Relaxed surfaces of Hf3ZrN (Cm)

Miller indices refer to the conventional cell with roughly a = 10.4 Å, b = 6.4 Å, c = 5.7 Å, beta = 90.1°. A slab's termination, or an adsorbate's site, needn't be the most stable one. Unless it was free, the lattice is the bulk crystal's, which may come from another functional.

A (001) slab (18 Hf, 6 N and 6 Zr atoms), relaxed in r2SCAN with the first 10 atoms held:
30
Lattice="6.0937 0 0 -2.7118 5.4571 0 0 0 30.1872" pbc="T T F"
Hf 6.092 0.001 13.177
Zr 1.761 2.685 13.159
Hf 3.098 0.005 14.16
Hf 4.756 2.681 14.16
N 5.085 0.625 15.041
N 2.784 2.051 15.056
Hf 0.888 1.339 15.885
Hf 2.578 4.066 15.885
Hf 3.942 1.334 16.854
Zr -0.48 4.074 17.028
Zr 1.82 2.649 7.536
Hf 6.049 0.028 7.594
Hf -1.333 2.695 8.538
Hf 0.376 5.451 8.538
N 5.087 0.624 9.386
N 2.781 2.053 9.401
Hf 0.889 1.345 10.234
Hf 2.573 4.062 10.234
Hf 3.944 1.332 11.207
Zr -0.48 4.074 11.361
Zr 1.752 2.69 18.834
Hf -2.7 5.45 18.845
Hf 3.106 0.015 19.789
Hf 4.751 2.669 19.789
N 5.088 0.623 20.717
N 2.788 2.049 20.739
Hf 0.889 1.337 21.525
Hf 2.58 4.066 21.525
Hf 3.944 1.333 22.458
Zr -0.469 4.067 22.495

A (110) slab (18 Hf, 6 N and 6 Zr atoms), relaxed in r2SCAN with the first 10 atoms held:
30
Lattice="5.6588 0 0 0.0038 6.0937 0 0 0 29.9897" pbc="T T F"
Hf 0.982 1.366 12.961
Zr 5.642 4.466 12.957
N 1.881 5.488 13.591
Hf 3.677 0.551 14.307
Hf 2.709 3.592 14.302
N 1.864 1.695 15.016
Hf 5.66 2.703 15.641
Hf 0.986 5.802 15.637
Hf 2.709 1.899 17.033
Zr 3.854 4.935 17.024
Zr 0.027 1.743 7.693
Hf 0.932 4.672 7.67
N 1.888 2.783 8.03
Hf 2.665 0.903 8.805
Hf 3.703 3.878 8.813
N 1.883 5.056 9.545
Hf 0.007 0.012 10.207
Hf 1.02 3.058 10.259
Zr 3.871 2.213 11.519
Hf 2.711 5.298 11.568
Zr 0.003 1.076 18.427
Hf 0.978 4.08 18.441
N 1.895 2.118 19.038
Hf 2.706 0.189 19.743
Hf 3.722 3.209 19.746
N 1.868 4.395 20.528
Hf 1.038 2.39 21.08
Hf 5.615 5.462 21.054
Zr 3.789 1.498 22.33
Hf 2.906 4.532 22.309

A (100) slab (18 Hf, 6 N and 6 Zr atoms), relaxed in r2SCAN with the first 10 atoms held:
30
Lattice="5.6588 0 0 0 6.4201 0 0 0 29.1932" pbc="T T F"
N 1.864 3.21 12.68
Hf 2.709 1.604 13.916
Hf 0.001 3.21 13.866
Hf 2.709 4.816 13.916
Zr 5.642 0 13.951
N 1.881 0 15.153
Hf 3.68 0 16.514
Hf 0.986 1.574 16.498
Zr 3.854 3.21 16.492
Hf 0.986 4.846 16.498
N 1.837 0 7.81
Hf 0.003 0 8.63
Hf 2.694 1.605 8.719
Hf 2.694 4.815 8.719
Zr 5.632 3.21 8.852
N 1.854 3.21 9.989
Zr 3.864 0 11.266
Hf 0.964 1.628 11.32
Hf 3.661 3.21 11.301
Hf 0.964 4.793 11.32
N 1.864 0 17.867
Hf 0.021 0 19.119
Hf 2.711 1.598 19.122
Hf 2.711 4.822 19.122
Zr 5.654 3.21 19.176
N 1.885 3.21 20.395
Zr 3.836 0 21.563
Hf 0.998 1.619 21.624
Hf 3.706 3.21 21.581
Hf 0.998 4.801 21.624

A (11-1) slab (18 Hf, 6 N and 6 Zr atoms), relaxed in r2SCAN with the first 10 atoms held:
30
Lattice="6.0937 0 0 2.7083 7.8599 0 0 0 26.3955" pbc="T T F"
Zr 1.624 2.137 11.429
Hf 4.723 2.855 12.127
Hf 6.901 5.058 12.327
Zr 3.865 5.886 13.115
N 6.695 3.063 13.202
Hf 3.387 0.287 13.374
Hf 6.382 0.998 14.053
N 4.395 2.062 14.218
Hf 2.497 3.165 14.29
Hf 5.537 3.86 14.967
Zr 4.244 5.806 7.69
Hf 7.379 6.726 8.311
Hf 0.73 1.008 8.555
Zr 3.909 1.85 9.16
N 3.303 6.853 9.29
Hf 6.066 4.152 9.436
Hf 3.001 4.771 10.17
N 7.115 5.885 10.3
Hf 5.179 6.983 10.4
Hf 8.248 7.665 11.066
Zr 7.751 6.22 15.356
Hf 4.708 6.864 15.992
Hf 4.189 1.284 16.246
Zr 1.178 1.925 16.997
N 6.715 7.109 17.138
Hf 3.384 4.288 17.284
Hf 6.386 5.006 17.869
Hf 2.55 7.004 18.168
N 4.442 5.98 18.28
Hf 5.537 7.817 18.717

A (111) slab (18 Hf, 6 N and 6 Zr atoms), relaxed in r2SCAN with the first 10 atoms held:
30
Lattice="6.0937 0 0 -2.7153 7.8629 0 0 0 26.3671" pbc="T T F"
Hf 3.373 3.795 11.427
Hf 0.379 3.09 12.113
Hf 2.571 0.879 12.306
Zr 5.607 0.062 13.105
N 2.366 2.887 13.171
Zr -0.958 5.671 13.346
Hf 2.037 4.948 14.039
N 0.066 3.865 14.207
Hf 4.263 2.774 14.271
Hf 1.223 2.073 14.94
Hf 5.997 0.11 7.719
Hf 0.326 7.064 8.295
Hf 2.494 4.945 8.537
Zr -0.461 4.103 9.166
N 2.355 6.961 9.283
Zr 1.745 1.798 9.39
Hf 4.751 1.174 10.174
N 2.786 0.039 10.294
Hf -1.854 6.817 10.393
Hf 1.218 6.129 11.048
Hf 0.698 7.586 15.353
Hf -2.345 6.948 15.978
Hf -0.143 4.662 16.216
Zr 2.931 4.024 16.97
N -0.319 6.697 17.101
Zr 5.135 1.666 17.297
Hf 2.053 0.924 17.858
Hf 1.603 6.785 18.153
N -2.586 7.785 18.271
Hf -1.493 5.961 18.687

A (20-1) slab (18 Hf, 6 N and 6 Zr atoms), relaxed in r2SCAN with the first 10 atoms held:
30
Lattice="6.4201 0 0 -3.21 7.6687 0 0 0 25.2506" pbc="T T F"
Hf 0 4.178 11.322
Zr 3.21 4.107 11.373
N 0 6.353 11.706
Hf 3.21 0.93 11.938
Zr 0 1.073 12.039
Hf -1.606 6.141 13.188
Hf 1.606 6.141 13.188
N 3.21 4.695 13.541
Hf 1.636 3.127 13.928
Hf 4.784 3.127 13.928
Hf 0 0.257 7.545
Zr 0 7.574 7.716
N 0 2.26 7.963
Hf 0 4.349 8.141
Zr 3.21 4.68 8.32
Hf 1.639 2.038 9.393
Hf 4.781 2.038 9.393
N 3.21 0.53 9.748
Hf -1.592 6.609 10.102
Hf 1.592 6.609 10.102
Zr 0 0.629 15.144
Hf 3.21 0.629 15.183
N 3.21 2.836 15.565
Hf 3.21 5.116 15.768
Zr 0 5.185 15.776
Hf 1.603 2.584 16.954
Hf 4.817 2.584 16.954
N 0 1.167 17.512
Hf -1.681 7.243 17.502
Hf 1.681 7.243 17.502
